Relaxed surfaces of FeWN2 (P63/mmc)

Miller indices refer to the conventional cell with roughly a = 2.9 Å, c = 10.8 Å. A slab's termination, or an adsorbate's site, needn't be the most stable one. Unless it was free, the lattice is the bulk crystal's, which may come from another functional.

A (0001) slab (4 Fe, 8 N and 4 W atoms, net moment 16 μB), relaxed in r2SCAN with the first 6 atoms held:
16
Lattice="2.8866 0 0 0 4.9998 0 0 0 25.5899" pbc="T T F"
N 1.443 0.833 11.377
N 0 3.333 11.377
Fe 0 0 12.795
Fe 1.443 2.5 12.795
N 0 1.667 14.212
N 1.443 4.167 14.212
Fe 0 4.871 7.709
N 1.443 0.81 8.777
N 0 3.333 8.833
W 0 1.678 10.04
W 1.443 4.156 10.105
W 0 3.344 15.484
W 1.443 0.822 15.55
N 0 1.69 16.812
N 1.443 4.166 16.757
Fe 1.443 2.628 17.881

A (0001) slab (2 Fe, 4 N and 2 W atoms, net moment 7.8 μB), relaxed in r2SCAN with the first 4 atoms held:
8
Lattice="2.8866 0 0 -1.4433 2.4999 0 0 0 24.1724" pbc="T T F"
W 0 1.667 10.082
N 1.443 0.833 11.377
Fe 0 0 12.795
N 0 1.667 14.212
Fe 0 0 7.417
N 1.443 0.833 8.782
W 1.443 0.833 15.571
N 0 1.667 16.666

A (10-12) slab (10 Fe, 20 N and 10 W atoms, net moment 35.4 μB), relaxed in r2SCAN with the first 16 atoms held:
40
Lattice="2.8866 0 0 0 11.9465 0 0 0 26.0922" pbc="T T F"
N 1.443 5.866 10.99
W 0 1.068 11.532
N 1.443 11.49 11.747
Fe 1.443 3.881 11.911
Fe 0 9.854 11.911
N 1.443 8.218 12.074
W 0 6.693 12.289
N 1.443 1.896 12.831
N 0 4.819 13.261
W 1.443 0.022 13.803
N 0 10.444 14.018
Fe 0 2.834 14.181
Fe 1.443 8.808 14.181
N 0 7.172 14.345
W 1.443 5.647 14.56
N 0 0.85 15.102
N 1.443 10.158 7.461
W 0 8.741 7.798
N 1.443 3.825 8.03
Fe 0 11.492 8.07
Fe 0 5.007 8.162
N 0 6.867 8.601
N 0 1.045 9.22
W 1.443 2.489 9.362
N 0 9.083 9.741
Fe 1.443 10.554 9.949
W 1.443 7.561 9.964
N 0 3.011 10.725
N 1.443 3.702 15.441
N 1.443 9.377 16.128
W 0 10.883 16.068
Fe 1.443 1.824 16.532
W 0 4.344 16.787
N 1.443 5.844 16.781
N 1.443 11.472 17.546
Fe 0 6.93 17.579
N 0 2.771 17.804
W 1.443 9.435 18.078
Fe 0 0.899 18.208
N 0 8.335 18.785

A (10-13) slab (24 Fe, 48 N and 24 W atoms, net moment 94.7 μB), relaxed in r2SCAN with the first 34 atoms held:
96
Lattice="2.8866 0 0 0 26.3792 0 0 0 27.0786" pbc="T T F"
Fe 0 1.62 11.483
Fe 1.443 14.809 11.483
N 1.443 12.696 12.048
N 0 25.885 12.048
W 1.443 4.325 12.34
W 0 17.514 12.34
N 0 5.864 12.391
N 1.443 19.053 12.391
Fe 1.443 7.504 12.511
Fe 0 20.693 12.511
N 0 9.144 12.632
N 1.443 22.333 12.632
W 1.443 10.683 12.682
W 0 23.872 12.682
N 1.443 2.312 12.974
N 0 15.502 12.974
Fe 1.443 0.198 13.539
Fe 0 13.388 13.539
N 0 11.274 14.104
N 1.443 24.464 14.104
W 0 2.903 14.396
N 1.443 4.442 14.447
W 1.443 16.093 14.396
N 0 17.632 14.447
Fe 0 6.082 14.568
Fe 1.443 19.272 14.568
N 1.443 7.722 14.688
W 0 9.261 14.739
N 0 20.912 14.688
W 1.443 22.451 14.739
N 0 0.89 15.031
N 1.443 14.08 15.031
Fe 1.443 11.966 15.596
Fe 0 25.156 15.596
N 0 2.183 7.947
Fe 0 4.108 7.89
N 1.443 15.427 7.868
N 0 8.99 8.011
N 1.443 22.006 8.023
Fe 0 16.631 8.193
W 1.443 7.549 8.449
Fe 1.443 10.493 8.376
N 0 12.213 8.45
W 0 20.558 8.448
Fe 0 23.542 8.394
N 1.443 25.261 8.453
W 0 0.428 8.669
N 1.443 5.458 8.713
W 1.443 13.729 8.725
N 0 18.508 8.779
Fe 1.443 2.902 9.35
N 1.443 0.9 10.092
N 0 14.129 10.137
Fe 0 9.084 10.183
Fe 1.443 22.205 10.205
W 0 5.811 10.256
W 1.443 18.884 10.264
N 1.443 7.381 10.421
N 0 20.493 10.403
N 1.443 10.576 10.565
W 0 12.112 10.634
N 0 23.729 10.574
W 1.443 25.262 10.631
N 0 3.762 10.877
N 1.443 16.924 10.977
N 0 23.041 16.101
N 1.443 9.824 16.201
W 1.443 1.474 16.445
W 0 14.703 16.448
N 0 3.01 16.514
N 1.443 16.236 16.505
N 0 6.205 16.658
N 1.443 19.472 16.676
W 1.443 7.776 16.823
W 0 21.081 16.815
Fe 1.443 4.502 16.896
Fe 0 17.76 16.874
N 1.443 25.836 16.941
N 0 12.686 16.987
Fe 0 10.684 17.729
N 1.443 21.458 18.299
N 0 8.128 18.365
W 1.443 13.158 18.409
W 0 26.237 18.353
N 1.443 1.373 18.629
W 0 6.037 18.63
N 0 14.705 18.625
W 1.443 19.408 18.631
Fe 0 3.094 18.702
Fe 1.443 16.423 18.685
Fe 1.443 23.334 18.886
N 1.443 4.596 19.068
N 1.443 11.403 19.131
N 0 17.959 19.056
Fe 1.443 9.478 19.188
N 0 24.538 19.211

A (10-14) slab (12 Fe, 24 N and 12 W atoms, net moment 46.1 μB), relaxed in r2SCAN with the first 18 atoms held:
48
Lattice="2.8866 0 0 0 14.7551 0 0 0 25.1568" pbc="T T F"
W 1.443 9.408 10.434
W 0 1.466 11.047
N 1.443 2.983 11.311
N 0 14.139 11.394
Fe 0 4.59 11.659
Fe 0 11.967 11.659
N 0 9.796 11.924
N 1.443 6.197 12.007
W 0 7.714 12.272
W 1.443 14.527 12.885
N 0 1.289 13.15
N 1.443 12.445 13.233
Fe 1.443 2.896 13.498
Fe 1.443 10.273 13.498
N 0 4.503 13.845
N 1.443 8.101 13.762
W 1.443 6.02 14.11
W 0 12.833 14.723
N 1.443 6.679 7.354
N 0 3.228 7.743
W 0 5.214 7.736
Fe 0 8.151 7.922
N 0 13.017 8.145
Fe 0 0.172 8.305
N 1.443 9.726 8.268
W 0 11.232 8.705
W 1.443 3.285 9.202
N 1.443 1.188 9.486
Fe 1.443 6.512 9.528
N 0 4.835 9.659
Fe 1.443 13.614 9.654
N 0 7.9 10.154
N 1.443 11.499 10.179
N 0 10.741 14.978
N 1.443 14.341 15.003
N 1.443 2.651 15.498
Fe 0 8.627 15.503
Fe 0 0.973 15.629
N 0 6.297 15.671
W 0 4.201 15.955
W 1.443 11.009 16.452
Fe 1.443 7.314 16.852
N 0 12.515 16.888
N 1.443 9.224 17.011
Fe 1.443 14.09 17.235
W 1.443 2.272 17.421
N 1.443 4.258 17.414
N 0 0.806 17.803
